Relaxed surfaces of Mo2Nb3Ta2 (I4mm)

Miller indices refer to the conventional cell with roughly a = 3.2 Å, c = 22.8 Å. A slab's termination, or an adsorbate's site, needn't be the most stable one. Unless it was free, the lattice is the bulk crystal's, which may come from another functional.

A (001) slab (2 Mo, 3 Nb and 2 Ta atoms), relaxed in r2SCAN with the first 3 atoms held:
7
Lattice="3.2483 0 0 0 3.2483 0 0 0 24.597" pbc="T T F"
Ta 0 0 10.622
Mo 1.624 1.624 12.227
Ta 0 0 13.781
Nb 0 0 7.563
Mo 1.624 1.624 8.961
Nb 1.624 1.624 15.511
Nb 0 0 16.971

A (001) slab (2 Mo, 3 Nb and 2 Ta atoms), relaxed in r2SCAN with the first 3 atoms held:
7
Lattice="3.2483 0 0 0 3.2483 0 0 0 24.6711" pbc="T T F"
Mo 0 0 10.722
Ta 1.624 1.624 12.335
Mo 0 0 13.941
Nb 0 0 7.555
Nb 1.624 1.624 9.15
Ta 1.624 1.624 15.512
Nb 0 0 17.147

A (110) slab (10 Mo, 15 Nb and 10 Ta atoms), relaxed in r2SCAN:
35
Lattice="4.5938 0 0 -2.2969 11.4108 0 0 0 24.0876" pbc="T T F"
Mo 0 0.005 7.543
Mo 0 3.205 7.52
Nb 0 6.494 7.463
Nb 2.297 8.108 7.458
Nb 0 9.891 7.511
Ta 2.297 1.612 7.595
Ta 2.297 4.734 7.56
Ta 0 4.787 9.748
Nb 2.296 6.497 9.726
Nb 0 8.128 9.711
Nb 2.297 9.825 9.731
Mo 0 11.396 9.747
Ta 0 1.607 9.775
Mo 2.297 3.214 9.756
Ta 2.297 1.604 12.044
Mo 0 3.221 12.044
Ta 2.296 4.787 12.044
Nb -0.001 6.512 12.044
Nb 2.297 8.127 12.044
Nb 0.001 9.833 12.044
Mo 2.298 11.391 12.044
Ta 0 1.607 14.313
Mo 2.297 3.214 14.332
Ta 0 4.787 14.34
Mo 0 11.396 14.341
Nb 2.296 6.497 14.361
Nb 0 8.128 14.377
Nb 2.297 9.825 14.357
Mo 0 0.005 16.544
Ta 2.297 1.612 16.492
Ta 2.297 4.734 16.527
Mo 0 3.205 16.568
Nb 0 6.494 16.624
Nb 2.297 8.108 16.63
Nb 0 9.891 16.576

A (107) slab (10 Mo, 15 Nb and 10 Ta atoms), relaxed in r2SCAN with the first 7 atoms held:
35
Lattice="3.2483 0 0 -1.6241 16.1078 0 0 0 24.2378" pbc="T T F"
Mo 1.624 0.054 12.135
Ta 0 2.344 12.123
Mo 1.624 4.627 12.106
Ta 0 6.875 12.052
Nb 1.624 9.244 12.12
Nb 0 11.552 12.127
Nb 1.624 13.912 12.186
Nb 1.623 0.042 7.542
Nb 1.624 13.873 7.54
Nb 0 2.444 7.601
Mo 1.624 4.607 7.586
Mo 1.624 9.22 7.587
Ta -0.001 11.407 7.577
Ta 0 6.859 7.653
Mo 1.624 2.346 9.817
Ta 0 4.604 9.842
Mo 1.624 6.89 9.798
Ta 0 9.173 9.764
Nb 1.623 11.535 9.818
Nb 0 13.87 9.803
Nb 0 0.102 9.859
Ta 0 0.081 14.405
Mo 1.624 2.337 14.412
Ta 0 4.587 14.376
Nb 1.624 6.924 14.435
Nb 0.001 9.246 14.442
Mo 0 13.903 14.442
Nb 1.625 11.609 14.483
Ta 0 2.256 16.602
Mo 0.001 11.575 16.62
Ta 1.625 13.941 16.592
Mo 1.624 0.072 16.666
Nb 1.624 4.644 16.719
Nb -0.001 6.904 16.693
Nb 1.626 9.356 16.689

A (105) slab (8 Mo, 12 Nb and 8 Ta atoms), relaxed in r2SCAN with the first 10 atoms held:
28
Lattice="3.2483 0 0 -1.6241 14.0054 0 0 0 25.1135" pbc="T T F"
Mo 1.624 12.856 10.841
Ta 0 10.606 11.233
Mo 1.624 8.349 11.621
Nb 0 6.139 12.041
Nb 1.624 3.801 12.37
Nb 0 1.523 12.743
Ta 0 13.18 13.066
Mo 1.624 10.972 13.487
Ta 0 8.722 13.88
Mo 1.624 6.466 14.267
Nb 0.001 5.121 7.634
Ta 1.625 2.852 7.901
Mo 0 0.699 8.258
Ta -0.001 12.477 8.699
Mo 1.624 10.251 9.009
Nb 0 8.142 9.38
Nb 1.625 5.698 9.663
Nb 0.001 3.386 10.115
Ta 1.623 1.049 10.456
Nb 0 4.255 14.661
Nb 1.624 1.925 15.01
Nb 1.624 13.622 15.445
Ta 0.001 11.197 15.701
Mo 1.625 9.069 16.111
Ta 0.001 6.855 16.405
Mo 1.624 4.598 16.824
Nb 0 2.436 17.239
Nb 1.623 0.169 17.477

A (112) slab (10 Mo, 15 Nb and 10 Ta atoms), relaxed in r2SCAN with the first 13 atoms held:
35
Lattice="4.5938 0 0 0 11.6396 0 0 0 25.8204" pbc="T T F"
Ta 2.297 3.766 10.951
Nb 0 5.458 11.292
Nb 2.297 7.066 11.615
Nb 0 8.746 11.953
Mo 2.297 10.273 12.261
Ta 0 0.215 12.579
Mo 2.297 1.789 12.896
Ta 0 3.313 13.203
Nb 2.297 5.005 13.543
Nb 0 6.613 13.867
Nb 2.297 8.293 14.205
Mo 0 9.82 14.513
Ta 2.297 11.402 14.831
Nb 0 9.782 7.689
Mo 2.297 11.244 7.905
Ta 0 1.114 8.228
Mo 2.297 2.72 8.467
Ta 0 4.167 8.778
Nb 2.297 5.88 8.981
Nb 0 7.439 9.346
Nb 2.297 9.132 9.639
Mo 0 10.702 10.031
Ta 2.297 0.644 10.355
Mo 0 2.231 10.656
Mo 0 1.328 15.143
Ta 2.297 2.875 15.449
Nb 0 4.555 15.766
Nb 2.297 6.186 16.279
Nb 0 7.893 16.45
Mo 2.297 9.383 16.717
Ta 0 10.961 16.974
Mo 2.297 0.826 17.321
Ta 0 2.371 17.589
Nb 2.297 3.926 18.035
Nb 0 5.481 18.151
